Relaxed structures: P42/mnm MgH2(100) on P21/c Ag2SiS3(001)

6 cells of MgH2(100) on 2 of Ag2SiS3(001), with [001] along [110]; the film is strained by +4.5% and +4.0% in the plane and −3.8% along its normal. The learned potential PET-MAD placed the film on the substrate, for up to three pairs of terminations. DFT then relaxed up to 6 Å on each side of the interface, with the rest of the substrate held and the rest of the film rigid, and the same atoms of each slab alone.

The interface (32 Ag, 108 H, 54 Mg, 48 S and 16 Si atoms), relaxed in r2SCAN+rVV10:
258
Lattice="6.5875 6.6115 0 -6.5875 6.6115 0 0 0 56" pbc="T T F"
Ag -5.535 6.537 7.231
Ag 1.052 6.537 7.231
S -0.57 1.668 7.308
S -0.57 8.28 7.308
S -4.018 4.672 7.451
S 2.569 4.672 7.451
Ag 0.326 3.821 8.239
Ag 0.326 10.433 8.239
S -3.502 7.777 9.013
S 3.085 7.777 9.013
Si -1.341 7.645 9.148
Si 5.247 7.645 9.148
Si -3.387 5.605 9.218
Si 3.2 5.605 9.218
S -1.24 5.491 9.461
S 5.347 5.491 9.461
Ag 1.731 2.574 10.603
Ag 1.731 9.185 10.603
S -0.695 2.005 10.898
S -0.695 8.616 10.898
S -4.335 4.991 10.992
S 2.252 4.991 10.992
Ag -2.392 3.529 12.09
Ag -5.782 6.835 12.121
Ag 0.806 6.835 12.121
Ag -2.392 10.14 12.09
S -3.848 8.288 13.217
S 2.739 8.288 13.217
S -0.908 5.317 13.269
S -0.908 11.929 13.269
Ag -3.317 5.88 13.749
Ag 3.27 5.88 13.749
S -0.403 2.176 14.71
S -0.403 8.787 14.71
Si 1.756 2.28 14.969
Si -0.293 4.332 15.007
Si 1.756 8.891 14.969
Si -0.293 10.943 15.007
S 1.866 4.436 15.266
S 1.866 11.047 15.266
Ag -1.807 7.343 16.226
Ag 4.781 7.343 16.226
S -4.216 7.906 16.706
S 2.371 7.906 16.706
S -1.276 4.935 16.758
S -1.276 11.547 16.758
Ag -2.732 3.083 17.886
Ag -5.93 6.388 17.854
Ag 0.658 6.388 17.854
Ag -2.732 9.694 17.886
S -0.799 1.629 18.982
S -4.446 4.6 19.034
S 2.142 4.6 19.034
S -0.798 8.241 18.982
Ag -0.268 4.037 19.514
Ag -0.268 10.649 19.514
S -3.94 7.742 20.474
S 2.647 7.742 20.474
Si -1.782 7.638 20.733
Si 4.806 7.638 20.733
Si -3.831 5.585 20.771
Si 2.757 5.585 20.771
S -1.672 5.482 21.03
S 4.916 5.482 21.03
Ag 1.243 2.574 21.991
Ag 1.243 9.186 21.991
S -1.167 2.011 22.471
S -4.814 4.982 22.522
S 1.774 4.982 22.522
S -1.167 8.623 22.471
Ag -2.88 3.529 23.619
Ag -6.27 6.835 23.65
Ag 0.318 6.835 23.65
Ag -2.88 10.14 23.619
S -4.293 8.3 24.698
S -1.412 5.338 24.801
S 5.226 5.254 24.831
S 2.21 8.355 24.756
Ag 2.876 5.995 25.128
Ag -3.809 5.906 25.154
S -0.818 2.162 26.165
Si 1.342 2.322 26.449
Si -0.779 4.317 26.502
S -0.799 8.812 26.5
S 1.396 4.513 26.571
Si 1.382 8.997 26.578
Si -0.724 10.994 26.625
S 1.434 11.161 26.73
Ag 4.867 7.672 28.21
S -4.49 8.173 28.215
S -1.667 4.875 28.313
Ag -1.893 7.462 28.327
S 2.191 8.087 28.266
S 5.004 5.134 28.394
Ag 2.588 4.43 28.932
Ag 2.747 10.419 29.503
H -4.92 5.226 29.72
H -1.387 1.72 29.855
H 1.033 4.162 29.952
H -0.413 9.427 30.032
H -2.401 7.321 30.086
H 2.882 6.052 30.199
Mg -0.758 3.53 30.331
Mg -0.034 11.212 30.504
Mg -4.336 6.912 30.56
Mg 3.374 7.826 30.679
Mg -2.045 9.065 30.831
Mg 1.173 5.818 30.981
H -2.971 3.221 31.103
H -6.165 6.513 31.3
H -0.657 5.375 31.362
H -3.928 8.717 31.399
H 1.519 7.646 31.461
H -1.802 10.92 31.451
H -0.049 2.628 31.903
H -3.421 5.944 31.968
H 0.96 10.413 32.029
H 4.343 7.059 32.073
H 2.09 4.828 32.249
H -1.188 8.114 32.177
Mg -0.485 0.858 32.757
Mg 1.688 3.039 32.822
Mg -3.872 4.211 32.76
Mg 3.898 5.263 32.846
Mg -1.64 6.336 32.782
Mg 0.57 8.624 32.802
H 1.232 1.299 33.615
H 3.454 3.473 33.642
H -2.093 4.575 33.569
H 5.644 5.73 33.635
H 0.17 6.76 33.576
H 2.367 9.047 33.578
H -1.498 1.872 34.1
H 0.658 4.031 34.138
H -4.813 5.183 34.133
H 2.898 6.288 34.142
H -2.623 7.337 34.134
H -0.404 9.579 34.154
Mg 3.349 8.019 34.95
Mg -1.063 3.597 34.951
Mg 1.146 5.795 34.95
Mg -4.352 6.906 34.969
Mg -2.146 9.096 34.965
Mg 0.043 11.325 34.966
H -2.791 3.14 35.805
H -0.595 5.344 35.805
H -6.085 6.446 35.805
H 1.6 7.548 35.805
H -3.889 8.65 35.805
H -1.694 10.854 35.805
H -0.043 2.582 36.268
H 2.153 4.786 36.268
H -3.337 5.888 36.268
H 4.349 6.99 36.268
H -1.141 8.092 36.268
H 1.055 10.295 36.268
Mg -0.507 0.841 37.115
Mg 1.689 3.045 37.115
Mg -3.801 4.147 37.115
Mg 3.885 5.249 37.115
Mg -1.605 6.351 37.115
Mg 0.591 8.555 37.115
H 1.233 1.296 37.948
H 3.429 3.5 37.948
H -2.06 4.601 37.948
H 5.625 5.704 37.948
H 0.135 6.805 37.948
H 2.331 9.009 37.948
H -1.516 1.857 38.419
H 0.68 4.061 38.419
H -4.809 5.163 38.419
H 2.876 6.265 38.419
H -2.614 7.367 38.419
H -0.418 9.571 38.419
Mg -1.055 3.599 39.262
Mg 1.141 5.803 39.262
Mg -4.349 6.904 39.262
Mg 3.337 8.006 39.262
Mg -2.153 9.108 39.262
Mg 0.043 11.312 39.262
H -2.791 3.14 40.103
H -0.595 5.344 40.103
H -6.085 6.446 40.103
H 1.6 7.548 40.103
H -3.889 8.65 40.103
H -1.694 10.854 40.103
H -0.043 2.582 40.566
H 2.153 4.786 40.566
H -3.337 5.888 40.566
H 4.349 6.99 40.566
H -1.141 8.092 40.566
H 1.055 10.295 40.566
Mg -0.507 0.841 41.413
Mg 1.689 3.045 41.413
Mg -3.801 4.147 41.413
Mg 3.885 5.249 41.413
Mg -1.605 6.351 41.413
Mg 0.591 8.555 41.413
H 1.233 1.296 42.246
H 3.429 3.5 42.246
H -2.06 4.601 42.246
H 5.625 5.704 42.246
H 0.135 6.805 42.246
H 2.331 9.009 42.246
H -1.516 1.857 42.717
H 0.68 4.061 42.717
H -4.809 5.163 42.717
H 2.876 6.265 42.717
H -2.614 7.367 42.717
H -0.418 9.571 42.717
Mg -1.055 3.599 43.56
Mg 1.141 5.803 43.56
Mg -4.349 6.904 43.56
Mg 3.337 8.006 43.56
Mg -2.153 9.108 43.56
Mg 0.043 11.312 43.56
H -2.779 3.124 44.399
H -0.583 5.328 44.399
H -6.072 6.43 44.399
H 1.613 7.532 44.399
H -3.877 8.634 44.399
H -1.681 10.838 44.399
H -0.023 2.563 44.821
H 2.173 4.767 44.821
H -3.317 5.869 44.821
H 4.369 6.971 44.821
H -1.121 8.073 44.821
H 1.075 10.277 44.821
Mg -0.51 0.848 45.689
Mg 1.686 3.052 45.689
Mg -3.803 4.154 45.689
Mg 3.882 5.256 45.689
Mg -1.607 6.358 45.689
Mg 0.588 8.562 45.689
H 1.251 1.29 46.507
H 3.447 3.493 46.507
H -2.043 4.595 46.507
H 5.643 5.697 46.507
H 0.153 6.799 46.507
H 2.349 9.003 46.507
H -1.442 1.785 47.059
H 0.754 3.989 47.059
H -4.736 5.09 47.059
H 2.95 6.192 47.059
H -2.54 7.294 47.059
H -0.344 9.498 47.059
Mg -1.135 3.691 47.881
Mg 1.061 5.895 47.881
Mg -4.429 6.997 47.881
Mg 3.257 8.099 47.881
Mg -2.233 9.201 47.881
Mg -0.037 11.404 47.881
H -2.597 2.955 48.837
H -0.401 5.159 48.837
H -5.891 6.26 48.837
H 1.795 7.362 48.837
H -3.695 8.464 48.837
H -1.499 10.668 48.837

The strained slab of P42/mnm MgH2(100) alone (108 H and 54 Mg atoms), relaxed in r2SCAN+rVV10:
162
Lattice="6.5875 6.6115 0 -6.5875 6.6115 0 0 0 33.6" pbc="T T F"
H -1.689 2.063 7.23
H 0.499 4.274 7.226
H -5.008 5.354 7.225
H 2.695 6.476 7.229
H -2.813 7.558 7.228
H -0.612 9.758 7.23
Mg -0.958 3.529 8.185
Mg 1.234 5.736 8.188
Mg -4.27 6.819 8.187
Mg 3.435 7.936 8.183
Mg -2.072 9.021 8.185
Mg 0.124 11.225 8.186
H -2.864 3.21 9.011
H -0.663 5.415 9.015
H -6.15 6.522 9.015
H 1.53 7.616 9.014
H -3.957 8.722 9.013
H -1.759 10.929 9.009
H -0.057 2.611 9.556
H 2.139 4.815 9.555
H -3.358 5.911 9.557
H 4.333 7.02 9.556
H -1.164 8.115 9.559
H 1.034 10.318 9.558
Mg -0.498 0.85 10.379
Mg 1.698 3.054 10.378
Mg -3.796 4.151 10.378
Mg 3.894 5.258 10.377
Mg -1.6 6.355 10.38
Mg 0.596 8.558 10.379
H 1.211 1.338 11.242
H 3.408 3.541 11.24
H -2.086 4.639 11.242
H 5.602 5.745 11.243
H 0.109 6.845 11.243
H 2.307 9.048 11.242
H -1.525 1.879 11.668
H 0.672 4.083 11.668
H -4.82 5.184 11.668
H 2.866 6.287 11.666
H -2.625 7.388 11.668
H -0.428 9.592 11.667
Mg -1.052 3.608 12.508
Mg 1.144 5.812 12.508
Mg -4.347 6.914 12.508
Mg 3.34 8.016 12.508
Mg -2.15 9.118 12.508
Mg 0.045 11.321 12.508
H -2.788 3.145 13.342
H -0.593 5.349 13.342
H -6.082 6.451 13.342
H 1.603 7.553 13.342
H -3.886 8.655 13.342
H -1.691 10.858 13.342
H -0.04 2.587 13.806
H 2.156 4.79 13.806
H -3.334 5.892 13.806
H 4.352 6.994 13.806
H -1.138 8.096 13.806
H 1.058 10.3 13.806
Mg -0.504 0.846 14.652
Mg 1.692 3.05 14.652
Mg -3.798 4.152 14.652
Mg 3.888 5.253 14.652
Mg -1.602 6.355 14.652
Mg 0.594 8.559 14.652
H 1.236 1.3 15.485
H 3.432 3.504 15.485
H -2.057 4.606 15.485
H 5.628 5.708 15.485
H 0.139 6.81 15.485
H 2.334 9.014 15.485
H -1.513 1.862 15.957
H 0.683 4.066 15.957
H -4.806 5.168 15.957
H 2.879 6.27 15.957
H -2.611 7.372 15.957
H -0.415 9.575 15.957
Mg -1.052 3.603 16.8
Mg 1.144 5.807 16.8
Mg -4.346 6.909 16.8
Mg 3.34 8.011 16.8
Mg -2.15 9.113 16.8
Mg 0.046 11.317 16.8
H -2.788 3.145 17.64
H -0.593 5.349 17.64
H -6.082 6.451 17.64
H 1.603 7.553 17.64
H -3.886 8.655 17.64
H -1.691 10.858 17.64
H -0.04 2.587 18.103
H 2.156 4.79 18.103
H -3.334 5.892 18.103
H 4.352 6.994 18.103
H -1.138 8.096 18.103
H 1.058 10.3 18.103
Mg -0.504 0.846 18.95
Mg 1.692 3.05 18.95
Mg -3.798 4.152 18.95
Mg 3.888 5.253 18.95
Mg -1.602 6.355 18.95
Mg 0.594 8.559 18.95
H 1.236 1.3 19.783
H 3.432 3.504 19.783
H -2.057 4.606 19.783
H 5.628 5.708 19.783
H 0.139 6.81 19.783
H 2.334 9.014 19.783
H -1.513 1.862 20.255
H 0.683 4.066 20.255
H -4.806 5.168 20.255
H 2.879 6.27 20.255
H -2.611 7.372 20.255
H -0.415 9.575 20.255
Mg -1.052 3.603 21.097
Mg 1.144 5.807 21.097
Mg -4.346 6.909 21.097
Mg 3.34 8.011 21.097
Mg -2.15 9.113 21.097
Mg 0.046 11.317 21.097
H -2.776 3.129 21.937
H -0.58 5.332 21.937
H -6.07 6.434 21.937
H 1.616 7.536 21.937
H -3.874 8.638 21.937
H -1.678 10.842 21.937
H -0.02 2.568 22.359
H 2.176 4.771 22.359
H -3.314 5.873 22.359
H 4.372 6.975 22.359
H -1.118 8.077 22.359
H 1.078 10.281 22.359
Mg -0.507 0.853 23.227
Mg 1.689 3.057 23.227
Mg -3.8 4.158 23.227
Mg 3.885 5.26 23.227
Mg -1.605 6.362 23.227
Mg 0.591 8.566 23.227
H 1.254 1.294 24.045
H 3.45 3.498 24.045
H -2.04 4.6 24.045
H 5.646 5.702 24.045
H 0.156 6.804 24.045
H 2.352 9.007 24.045
H -1.439 1.789 24.597
H 0.757 3.993 24.597
H -4.733 5.095 24.597
H 2.953 6.197 24.597
H -2.537 7.299 24.597
H -0.341 9.503 24.597
Mg -1.132 3.696 25.419
Mg 1.064 5.899 25.419
Mg -4.426 7.001 25.419
Mg 3.26 8.103 25.419
Mg -2.23 9.205 25.419
Mg -0.034 11.409 25.419
H -2.594 2.959 26.375
H -0.398 5.163 26.375
H -5.888 6.265 26.375
H 1.798 7.367 26.375
H -3.692 8.469 26.375
H -1.496 10.673 26.375

The interface (32 Ag, 108 H, 54 Mg, 48 S and 16 Si atoms), relaxed in r2SCAN+rVV10:
258
Lattice="6.5875 6.6115 0 -6.5875 6.6115 0 0 0 56" pbc="T T F"
Ag -2.285 3.221 7.231
Ag -2.285 9.833 7.231
S -0.425 1.69 7.391
S -4.018 4.848 7.366
S 2.569 4.848 7.366
S -0.425 8.301 7.391
Ag 0.416 3.919 8.233
Ag 0.416 10.531 8.233
S -3.489 7.799 9.023
S 3.099 7.799 9.023
Si -3.353 5.642 9.185
Si 3.235 5.642 9.185
Si -1.311 7.685 9.189
Si 5.276 7.685 9.189
S -1.199 5.536 9.459
S 5.388 5.536 9.459
Ag 1.721 2.577 10.606
Ag 1.721 9.189 10.606
S -4.321 4.996 10.94
S 2.267 4.996 10.94
S -0.692 2.011 10.961
S -0.692 8.623 10.961
Ag -2.392 3.529 12.098
Ag -5.782 6.835 12.129
Ag 0.806 6.835 12.129
Ag -2.392 10.14 12.098
S -3.848 8.288 13.226
S 2.739 8.288 13.226
S -0.908 5.317 13.277
S -0.908 11.929 13.277
Ag -3.317 5.88 13.757
Ag 3.27 5.88 13.757
S -0.403 2.176 14.718
S -0.403 8.787 14.718
Si 1.756 2.28 14.977
Si -0.293 4.332 15.015
Si 1.756 8.891 14.977
Si -0.293 10.943 15.015
S 1.866 4.436 15.274
S 1.866 11.047 15.274
Ag -1.807 7.343 16.235
Ag 4.781 7.343 16.235
S -4.216 7.906 16.714
S 2.371 7.906 16.714
S -1.276 4.935 16.766
S -1.276 11.547 16.766
Ag -2.732 3.083 17.894
Ag -5.93 6.388 17.863
Ag 0.658 6.388 17.863
Ag -2.732 9.694 17.894
S -0.799 1.629 18.99
S -4.446 4.6 19.042
S 2.142 4.6 19.042
S -0.798 8.241 18.99
Ag -0.268 4.037 19.522
Ag -0.268 10.649 19.522
S -3.94 7.742 20.482
S 2.647 7.742 20.482
Si -1.782 7.638 20.741
Si 4.806 7.638 20.741
Si -3.831 5.585 20.779
Si 2.757 5.585 20.779
S -1.672 5.482 21.038
S 4.916 5.482 21.038
Ag 1.243 2.574 21.999
Ag 1.243 9.186 21.999
S -1.167 2.011 22.479
S -4.814 4.982 22.531
S 1.774 4.982 22.531
S -1.167 8.623 22.479
Ag -2.88 3.529 23.627
Ag -2.88 10.14 23.627
Ag -6.27 6.835 23.658
Ag 0.318 6.835 23.658
S -1.357 5.311 24.741
S 5.233 5.296 24.747
S -4.346 8.296 24.816
S 2.205 8.308 24.809
Ag -3.729 5.921 25.158
Ag 2.869 5.946 25.171
S -0.906 2.274 26.272
S -0.887 8.889 26.441
Si -0.739 4.446 26.536
Si -0.698 11.061 26.538
Si 1.254 2.293 26.563
S 1.459 4.467 26.65
Si 1.285 8.974 26.576
S 1.466 11.131 26.679
Ag 4.536 7.895 28.234
S 4.977 5.214 28.256
S -1.477 5.312 28.275
S -4.712 7.993 28.349
S 2.005 8.077 28.338
Ag -2.059 8.173 28.667
Ag 1.187 5.612 29.022
Ag 0.718 12.415 29.462
H 2.002 11.189 29.699
H -1.463 1.544 29.903
H -0.561 8.902 29.862
H 0.913 3.928 30.012
H 2.788 5.8 30.138
H -2.525 7.053 30.211
Mg 0.353 2.14 30.362
Mg 1.322 9.482 30.424
Mg -2.907 5.154 30.545
Mg 4.608 6.287 30.639
Mg 2.569 4.076 30.971
Mg -0.766 7.329 30.966
H 0.038 13.169 31.094
H 3.271 9.935 31.282
H 2.168 2.239 31.386
H 4.396 4.434 31.432
H 1.072 7.734 31.431
H -1.102 5.497 31.46
H -0.573 2.816 31.945
H 0.5 10.461 31.929
H -3.886 6.023 32.001
H 3.816 7.241 32.037
H -1.689 8.33 32.207
H 1.619 5.009 32.258
Mg -2.356 2.403 32.734
Mg 0.979 12.216 32.743
Mg -0.166 4.551 32.846
Mg 2.043 6.813 32.849
Mg -3.482 7.829 32.757
Mg -1.238 10.09 32.829
H -1.913 4.106 33.63
H 0.245 6.378 33.614
H -5.238 7.392 33.569
H 2.501 8.551 33.627
H -3.06 9.672 33.58
H -0.785 11.873 33.57
H -1.353 1.379 34.096
H 3.059 5.804 34.147
H -2.485 6.865 34.128
H 1.938 11.26 34.119
H 0.819 3.551 34.152
H -0.247 9.107 34.153
Mg 0.377 1.815 34.945
Mg 2.573 4.037 34.957
Mg -2.919 5.128 34.958
Mg 4.781 6.255 34.952
Mg -0.735 7.349 34.964
Mg 1.49 9.538 34.971
H -0.079 0.085 35.803
H 2.117 2.289 35.803
H -3.372 3.391 35.803
H 4.313 4.493 35.803
H -1.176 5.595 35.803
H 1.019 7.799 35.803
H -0.631 2.848 36.266
H 1.564 5.052 36.266
H -3.925 6.154 36.266
H 3.76 7.255 36.266
H -1.729 8.357 36.266
H 0.467 10.561 36.266
Mg -2.363 2.385 37.113
Mg -0.167 4.588 37.113
Mg -5.657 5.69 37.113
Mg 2.029 6.792 37.113
Mg -3.461 7.894 37.113
Mg -1.265 10.098 37.113
H -1.908 4.134 37.946
H 0.288 6.338 37.946
H -5.201 7.44 37.946
H 2.484 8.542 37.946
H -3.005 9.643 37.946
H -0.81 11.847 37.946
H -1.354 1.368 38.418
H 0.842 3.572 38.418
H -4.648 4.674 38.418
H 3.038 5.776 38.418
H -2.452 6.878 38.418
H -0.256 9.082 38.418
Mg 0.381 1.831 39.261
Mg 2.577 4.035 39.261
Mg -2.913 5.137 39.261
Mg 4.772 6.239 39.261
Mg -0.717 7.34 39.261
Mg 1.479 9.544 39.261
H -0.079 0.085 40.101
H 2.117 2.289 40.101
H -3.372 3.391 40.101
H 4.313 4.493 40.101
H -1.176 5.595 40.101
H 1.019 7.799 40.101
H -0.631 2.848 40.564
H 1.564 5.052 40.564
H -3.925 6.154 40.564
H 3.76 7.255 40.564
H -1.729 8.357 40.564
H 0.467 10.561 40.564
Mg -2.363 2.385 41.411
Mg -0.167 4.588 41.411
Mg -5.657 5.69 41.411
Mg 2.029 6.792 41.411
Mg -3.461 7.894 41.411
Mg -1.265 10.098 41.411
H -1.908 4.134 42.244
H 0.288 6.338 42.244
H -5.201 7.44 42.244
H 2.484 8.542 42.244
H -3.005 9.643 42.244
H -0.81 11.847 42.244
H -1.354 1.368 42.715
H 0.842 3.572 42.715
H -4.648 4.674 42.715
H 3.038 5.776 42.715
H -2.452 6.878 42.715
H -0.256 9.082 42.715
Mg 0.381 1.831 43.558
Mg 2.577 4.035 43.558
Mg -2.913 5.137 43.558
Mg 4.772 6.239 43.558
Mg -0.717 7.34 43.558
Mg 1.479 9.544 43.558
H -0.091 0.102 44.398
H 2.105 2.306 44.398
H -3.385 3.408 44.398
H 4.301 4.51 44.398
H -1.189 5.611 44.398
H 1.007 7.815 44.398
H -0.651 2.867 44.82
H 1.544 5.07 44.82
H -3.945 6.172 44.82
H 3.74 7.274 44.82
H -1.749 8.376 44.82
H 0.447 10.58 44.82
Mg -2.36 2.378 45.687
Mg -0.165 4.582 45.687
Mg -5.654 5.684 45.687
Mg 2.031 6.785 45.687
Mg -3.458 7.887 45.687
Mg -1.262 10.091 45.687
H -1.925 4.14 46.505
H 0.271 6.344 46.505
H -5.219 7.446 46.505
H 2.466 8.548 46.505
H -3.023 9.65 46.505
H -0.827 11.854 46.505
H -1.428 1.441 47.057
H 0.768 3.645 47.057
H -4.722 4.747 47.057
H 2.964 5.849 47.057
H -2.526 6.951 47.057
H -0.33 9.155 47.057
Mg 0.461 1.739 47.879
Mg 2.657 3.943 47.879
Mg -2.833 5.045 47.879
Mg 4.852 6.146 47.879
Mg -0.637 7.248 47.879
Mg 1.559 9.452 47.879
H 1.923 2.475 48.836
H 4.119 4.679 48.836
H -1.371 5.781 48.836
H 6.314 6.883 48.836
H 0.825 7.985 48.836
H 3.021 10.188 48.836
